Relaxed structures from a DFT study of these cases:
- an O vacancy near the interface of amorphous HfO2 on amorphous InGaZn4O7
- an O vacancy with added N near the interface of amorphous HfO2 on amorphous InGaZn4O7

They can include metastable forms and reference structures, such as a clean host or a free molecule. Learned potentials proposed many of the starting structures, and made any amorphous part.

A periodic cell (Ga11Hf40In11O157Zn44), relaxed in r2SCAN:
263
Lattice="11 0 0 0 11 0 0 0 26.5684" pbc="T T T"
O 9.905 9.904 0.001
O 4.986 8.521 0.123
O 3.135 6.548 0.535
O 10.979 7.168 0.535
Zn 10.107 0.878 0.564
O 8.96 9.083 0.809
In 1.673 2.601 0.9
Zn 7.507 6.614 0.961
O 2.293 9.795 1.002
O 6.14 5.346 1.153
O 5.314 0.017 1.414
Zn 5.418 2.006 1.393
O 1.613 4.601 1.445
Zn 3.47 8.361 1.511
O 10.841 2.319 1.873
In 7.422 10.869 1.916
Zn 4.293 5.577 1.98
Zn 9.937 7.93 2.217
Zn 3.403 10.957 2.151
O 9.331 0.405 2.369
O 7.213 2.015 2.411
O 4.788 3.567 2.35
O 2.573 1.693 2.532
Zn 6.746 4.102 2.645
O 8.765 4.237 2.601
Ga 9.103 2.414 2.749
O 8.004 7.233 2.705
O 4.451 7.477 2.882
Zn 1.264 5.142 3.242
Zn 6.191 7.939 3.468
Zn 0.762 1.876 3.609
O 10.89 6.476 3.55
O 3.214 5.371 3.704
O 6.914 9.782 3.696
In 3.523 3.17 3.898
O 10.152 9.041 3.884
O 3.868 10.466 3.969
In 8.852 5.686 4.11
Zn 9.983 10.985 4.271
Zn 5.604 0.09 4.424
O 1.507 3.497 4.431
O 2.128 8.283 4.428
O 9.836 1.984 4.479
O 6.878 4.875 4.529
Ga 3.533 6.956 4.614
Ga 0.344 7.867 4.708
Zn 8.311 8.924 4.857
O 1.124 0.255 4.993
O 4.969 2.032 4.956
Ga 2.579 9.983 5.121
O 5.167 7.462 5.443
Zn 6.317 3.33 5.471
O 8.19 7.18 5.638
O 9.976 4.992 5.845
Zn 0.976 4.693 5.937
O 8.902 10.461 5.982
Zn 9.521 3.087 6.087
Zn 6.455 6.085 6.151
O 2.363 6.106 6.261
O 5.963 10.841 6.386
Ga 1.078 1.324 6.542
O 0.058 7.923 6.521
Zn 4.616 1.326 6.739
O 7.707 2.434 6.71
Zn 5.292 8.963 6.718
O 3.229 9.397 6.806
Ga 7.665 0.525 6.875
O 0.406 2.99 6.93
O 5.287 4.495 6.87
O 2.776 1.048 7.257
In 9.435 6.561 7.312
Zn 10.221 9.601 7.274
Zn 3.631 5.236 7.505
Zn 1.961 7.659 7.535
O 0.03 0.327 7.693
O 7.597 5.508 7.925
O 6.311 8.298 8.279
In 6.566 3.62 8.4
Ga 2.656 10.451 8.395
O 5.161 2.009 8.491
O 7.709 0.269 8.692
Zn 0.599 3.861 8.714
O 10.661 5.562 8.74
O 9.37 8.422 8.659
O 3.447 6.88 8.839
O 1.433 9.1 8.802
O 2.565 4.128 8.887
Zn 3.29 2.356 9.221
Ga 0.255 0.926 9.426
Zn 4.615 8.331 9.384
Zn 5.783 0.505 9.523
O 4.208 10.238 9.518
In 6.726 6.418 9.587
In 7.679 9.329 9.734
O 2.072 0.782 9.769
O 10.717 2.588 9.898
O 5.319 4.876 10.031
In 10.875 8.902 10.21
Zn 8.3 1.368 10.388
O 7.374 3.116 10.415
In 3.268 5.485 10.44
O 10.137 10.871 10.388
Ga 10.289 5.879 10.486
O 6.059 8.003 10.804
O 8.427 6.101 10.888
O 6.928 0 11.059
O 4.025 2.134 11.079
O 0.534 7.12 11.063
Zn 5.576 3.347 11.346
In 3.413 0.021 11.465
O 8.914 8.853 11.464
Zn 8.423 4.249 11.651
O 10.433 4.554 11.79
Zn 10.827 2.622 11.85
O 1.686 9.856 11.929
O 2.28 4.602 12.135
O 3.728 6.892 12.113
Zn 2.087 7.985 12.063
Zn 9.37 10.616 12.199
O 9.119 1.614 12.288
Zn 2.763 2.682 12.504
Zn 8.276 7.369 12.515
Ga 5.193 7.979 12.479
O 4.737 9.761 12.574
Zn 6.408 10.79 12.908
Zn 0.625 5.517 13.063
O 1.017 1.838 13.205
O 5.182 4.025 13.161
O 6.497 7.067 13.449
O 3.774 0.991 13.485
Zn 3.575 5.221 13.533
O 8.222 4.137 13.614
Zn 1.066 10.841 13.552
O 1.391 7.274 13.729
O 6.593 1.612 13.787
Ga 8.31 2.293 13.838
O 9.537 6.716 13.876
O 10.219 10.043 13.853
Zn 6.501 5.096 14.032
Zn 10.721 8.188 14.275
O 7.164 9.628 14.31
O 3.032 3.264 14.507
Zn 4.078 10.363 14.63
Hf 4.885 2.268 14.68
O 0.037 4.39 14.717
O 4.486 8.398 14.833
O 2.095 10.023 15.04
Hf 1.197 2.822 15.115
O 9.337 1.549 15.174
Hf 9.32 5.326 15.344
O 3.169 5.936 15.324
Hf 2.545 7.866 15.373
Hf 8.758 10.383 15.361
Hf 6.501 7.907 15.523
O 7.308 5.964 15.648
O 5.292 3.864 15.966
O 4.818 0.766 16.078
O 0.623 7.949 16.118
O 8.477 8.404 16.115
O 0.866 1.312 16.326
O 8.298 3.821 16.28
O 7.584 0.489 16.589
O 10.287 10.066 16.604
O 2.005 3.542 16.903
Hf 3.584 4.799 16.948
O 5.338 6.539 17.005
Hf 1.314 10.39 17.023
O 5.894 9.093 17.079
Hf 8.844 2.085 17.2
O 9.835 6.067 17.164
O 2.843 8.791 17.235
Hf 6.691 4.726 17.384
Hf 10.091 8.084 17.409
Hf 5.879 0.061 17.702
O 10.339 3.528 18.091
Hf 4.435 7.926 18.204
O 7.317 2.827 18.312
O 3.017 6.183 18.303
O 2.077 0.577 18.447
O 10.17 1.038 18.377
Hf 1.028 2.283 18.416
O 4.953 4.251 18.457
O 0.314 9.392 18.677
O 7.743 5.838 18.809
O 8.773 8.659 18.908
O 7.508 0.196 19.049
O 4.657 9.886 18.999
O 5.143 1.47 19.227
Hf 9.652 5.1 19.2
O 2.325 3.704 19.39
O 0.397 6.824 19.391
Hf 9.413 10.586 19.586
O 5.69 7.408 19.763
Hf 4.249 3.215 20.036
Hf 1.941 5.627 20.049
Hf 7.716 7.593 20.21
Hf 7.236 1.944 20.261
O 8.654 3.641 20.392
Hf 1.172 8.731 20.361
O 0.613 2.032 20.513
O 2.898 7.576 20.484
Hf 4.374 10.928 20.63
O 10.965 4.637 20.779
O 8.992 1.09 20.869
O 9.123 6.444 20.948
O 5.955 3.346 21.111
O 2.456 10.2 21.091
O 10.994 10.371 21.079
O 3.423 1.669 21.231
O 3.679 5.007 21.185
O 8.491 9.506 21.316
O 6.197 0.483 21.415
Hf 9.999 2.716 21.571
Hf 4.778 7.341 21.607
Hf 1.617 0.904 21.855
O 4.817 9.383 21.915
O 6.82 7.98 22.072
O 0.249 8.065 22.086
O 1.473 5.887 22.297
Hf 10.32 5.815 22.451
O 5.971 5.858 22.456
O 7.964 2.49 22.724
Hf 6.726 10.003 22.654
Hf 9.956 9.895 22.799
Hf 6.649 4.045 22.925
O 10.85 1.165 22.995
O 1.956 3.084 23.028
Hf 3.05 4.712 23.118
O 10.411 3.863 23.252
O 3.658 7.047 23.257
O 8.414 5.442 23.397
O 4.726 3.544 23.595
Hf 1.593 7.575 23.608
O 8.382 10.874 23.598
O 8.963 8.27 23.743
O 2.3 0.64 23.858
Hf 7.209 7.042 23.957
O 5.796 0.585 24.152
O 6.204 8.89 24.424
O 0.356 9.368 24.394
Hf 0.577 2.444 24.547
O 0.019 6.638 24.471
Hf 3.971 1.872 24.617
Hf 7.779 1.489 24.665
O 2.449 5.763 24.82
O 7.322 3.556 24.952
Zn 9.217 4.205 24.962
O 5.73 6.026 25.036
O 2.706 8.574 24.991
O 9.569 1.952 25.382
O 2.444 2.893 25.537
Hf 4.142 7.16 25.451
Hf 9.867 8.092 25.607
Hf 1.934 10.359 25.635
O 3.785 0.166 25.809
O 0.047 4.127 25.761
O 8.252 6.86 25.809
Hf 5.599 10.306 25.907
O 5.098 2.541 26.138
Zn 5.923 4.304 26.119
O 0.837 0.992 26.155
O 7.348 0.263 26.314
Hf 1.162 5.688 26.442
